Relaxed point defects in ThLa3Nb8Al16 (I4/mmm)

Each is one defect in a periodic cell, named by the atoms that it adds and removes. Nearby atoms may have rearranged, and its site needn't be the most stable one. Unless it was free, the lattice is the bulk crystal's, which may come from another functional.

One La vacancy (Al32La5Nb16Th2), relaxed in r2SCAN:
55
Lattice="9.935 0 0 0 -9.935 0 0 0 -10.9852" pbc="T T T"
Nb 2.471 -7.464 -9.617
Nb 7.464 -7.464 -9.617
Nb 2.471 -2.471 -9.617
Nb 7.464 -2.471 -9.617
Al 0 -8.031 -8.237
Al 4.967 -6.877 -8.219
La 0 -4.967 -8.186
Al 3.058 -4.967 -8.219
Al 6.877 -4.967 -8.219
Al 4.967 -3.058 -8.219
Al 0 -1.904 -8.237
Al 1.904 0 -8.237
La 4.967 0 -8.186
Al 8.031 0 -8.237
Nb 2.513 -7.422 -6.868
Nb 7.422 -7.422 -6.868
Nb 2.513 -2.513 -6.868
Nb 7.422 -2.513 -6.868
Al 4.967 -8.08 -5.493
Al 0 -7.278 -5.493
Al 1.855 -4.967 -5.493
Th 4.967 -4.967 -5.493
Al 8.08 -4.967 -5.493
Al 0 -2.657 -5.493
Al 4.967 -1.855 -5.493
Al 2.657 0 -5.493
Al 7.278 0 -5.493
Nb 2.513 -7.422 -4.118
Nb 7.422 -7.422 -4.118
Nb 2.513 -2.513 -4.118
Nb 7.422 -2.513 -4.118
Al 4.967 -6.877 -2.766
La 0 -4.967 -2.799
Al 3.058 -4.967 -2.766
Al 6.877 -4.967 -2.766
Al 4.967 -3.058 -2.766
La 4.967 0 -2.799
Al 0 -8.031 -2.748
Al 0 -1.904 -2.748
Al 1.904 0 -2.748
Al 8.031 0 -2.748
Nb 2.471 -7.464 -1.368
Nb 7.464 -7.464 -1.368
Nb 2.471 -2.471 -1.368
Nb 7.464 -2.471 -1.368
Al 4.967 -8.023 0
Al 0 -6.858 0
Al 1.912 -4.967 0
La 4.967 -4.967 0
Al 8.023 -4.967 0
Al 0 -3.077 0
Al 4.967 -1.912 0
Th 0 0 0
Al 3.077 0 0
Al 6.858 0 0

One Th vacancy (Al32La6Nb16Th), relaxed in r2SCAN:
55
Lattice="9.935 0 0 0 -9.935 0 0 0 -10.9852" pbc="T T T"
Nb 2.506 -7.429 -9.605
Nb 7.429 -7.429 -9.605
Nb 2.506 -2.506 -9.605
Nb 7.429 -2.506 -9.605
Al 0 -8.029 -8.251
La 0 -4.967 -8.305
Al 0 -1.906 -8.251
Al 1.906 0 -8.251
La 4.967 0 -8.305
Al 8.029 0 -8.251
Al 4.967 -6.871 -8.238
Al 3.064 -4.967 -8.238
Al 6.871 -4.967 -8.238
Al 4.967 -3.064 -8.238
Nb 2.493 -7.442 -6.863
Nb 7.442 -7.442 -6.863
Nb 2.493 -2.493 -6.863
Nb 7.442 -2.493 -6.863
Al 4.967 -8.034 -5.493
Al 0 -6.866 -5.493
Al 1.901 -4.967 -5.493
Th 4.967 -4.967 -5.493
Al 8.034 -4.967 -5.493
Al 0 -3.069 -5.493
Al 4.967 -1.901 -5.493
La 0 0 -5.493
Al 3.069 0 -5.493
Al 6.866 0 -5.493
Nb 2.493 -7.442 -4.122
Nb 7.442 -7.442 -4.122
Nb 2.493 -2.493 -4.122
Nb 7.442 -2.493 -4.122
Al 0 -8.029 -2.734
Al 4.967 -6.871 -2.747
La 0 -4.967 -2.68
Al 3.064 -4.967 -2.747
Al 6.871 -4.967 -2.747
Al 4.967 -3.064 -2.747
Al 0 -1.906 -2.734
Al 1.906 0 -2.734
La 4.967 0 -2.68
Al 8.029 0 -2.734
Nb 2.506 -7.429 -1.38
Nb 7.429 -7.429 -1.38
Nb 2.506 -2.506 -1.38
Nb 7.429 -2.506 -1.38
Al 4.967 -8.069 0
Al 0 -7.277 0
Al 1.866 -4.967 0
La 4.967 -4.967 0
Al 8.069 -4.967 0
Al 0 -2.658 0
Al 4.967 -1.866 0
Al 2.658 0 0
Al 7.277 0 0

One Nb vacancy (Al32La6Nb15Th2), relaxed in r2SCAN:
55
Lattice="9.935 0 0 0 -9.935 0 0 0 -10.9852" pbc="T T T"
Al 7.951 -4.967 -10.975
Th 0.031 -0.005 -10.93
La 4.83 -5 -10.694
Nb 2.454 -2.359 -9.652
Al 2.512 -7.528 -9.586
Nb 7.486 -7.469 -9.611
Nb 7.472 -2.472 -9.61
La 4.984 -9.919 -8.317
La 0.345 -4.985 -8.306
Al 9.923 -8.025 -8.175
Al 7.042 -4.97 -8.192
Al 4.978 -3.027 -8.163
Al -0.001 -1.934 -8.221
Al 8.04 0 -8.216
Al 5.022 -6.882 -8.087
Al 1.902 -0.033 -8.148
Nb 2.495 -7.439 -6.86
Nb 2.483 -2.527 -6.864
Nb 7.455 -2.484 -6.856
Nb 7.472 -7.451 -6.828
Al 3.064 0 -5.558
Al 4.962 -8.038 -5.526
Al 0.017 -6.878 -5.513
Th 4.932 -4.963 -5.534
Al 8.033 -4.969 -5.539
Al 9.933 -3.067 -5.511
Al 4.98 -1.896 -5.533
Al 6.896 -0.006 -5.517
La 0.02 -9.931 -5.447
Al 1.885 -4.985 -5.393
Nb 2.487 -7.475 -4.113
Nb 7.424 -7.442 -4.122
Nb 2.502 -2.481 -4.14
Nb 7.443 -2.507 -4.123
La 9.875 -4.969 -2.774
La 4.962 -0.012 -2.798
Al 1.903 -9.923 -2.702
Al 0.012 -8.03 -2.702
Al 4.939 -6.865 -2.696
Al 3.048 -4.982 -2.731
Al 6.818 -4.969 -2.708
Al 4.955 -3.083 -2.72
Al 9.93 -1.901 -2.713
Al 8.027 -0.003 -2.71
Nb 7.446 -7.452 -1.402
Nb 2.463 -2.463 -1.38
Nb 7.447 -2.471 -1.372
Nb 2.467 -7.467 -1.323
Al 1.847 -4.925 -0.225
Al 5.02 -8.025 -0.117
Al 9.881 -6.882 -0.087
Al 3.092 -0.012 -0.068
Al 9.902 -3.052 -0.038
Al 4.985 -1.939 -0.036
Al 6.902 -0.001 -0.041

One Al vacancy (Al31La6Nb16Th2), relaxed in r2SCAN:
55
Lattice="9.935 0 0 0 -9.935 0 0 0 -10.9852" pbc="T T T"
Nb 2.49 -7.503 -9.609
Nb 7.45 -7.465 -9.611
Nb 7.45 -2.47 -9.611
Nb 2.49 -2.432 -9.609
La 0.079 -4.967 -8.392
Al 9.923 -8.032 -8.253
Al 6.903 -4.967 -8.262
Al 9.923 -1.903 -8.253
Al 1.892 0 -8.281
Al 4.989 -6.869 -8.222
Al 4.989 -3.066 -8.222
La 4.945 0 -8.232
Al 8.012 0 -8.245
Al 3.11 -4.967 -8.103
Nb 2.493 -7.462 -6.882
Nb 7.454 -7.436 -6.864
Nb 2.493 -2.473 -6.882
Nb 7.454 -2.499 -6.864
Al 4.969 -8.033 -5.493
Al 0.015 -6.864 -5.493
Al 1.917 -4.967 -5.493
Th 5.028 -4.967 -5.493
Al 8.086 -4.967 -5.493
Al 0.015 -3.071 -5.493
Al 4.969 -1.902 -5.493
La 0.016 0 -5.493
Al 3.065 0 -5.493
Al 6.892 0 -5.493
Nb 2.493 -7.462 -4.103
Nb 7.454 -7.436 -4.121
Nb 2.493 -2.473 -4.103
Nb 7.454 -2.499 -4.121
Al 3.11 -4.967 -2.882
Al 4.989 -6.869 -2.763
Al 4.989 -3.066 -2.763
La 4.945 0 -2.753
Al 9.923 -8.032 -2.733
Al 6.903 -4.967 -2.723
Al 9.923 -1.903 -2.733
Al 1.892 0 -2.704
Al 8.012 0 -2.741
La 0.079 -4.967 -2.593
Nb 2.49 -7.503 -1.376
Nb 7.45 -7.465 -1.374
Nb 7.45 -2.47 -1.374
Nb 2.49 -2.432 -1.376
Al 4.976 -8.011 0
Al 9.923 -6.9 0
La 4.638 -4.967 0
Al 7.867 -4.967 0
Al 9.923 -3.035 0
Al 4.976 -1.924 0
Al 3.071 0 0
Al 6.856 0 0
Th 9.917 0 0
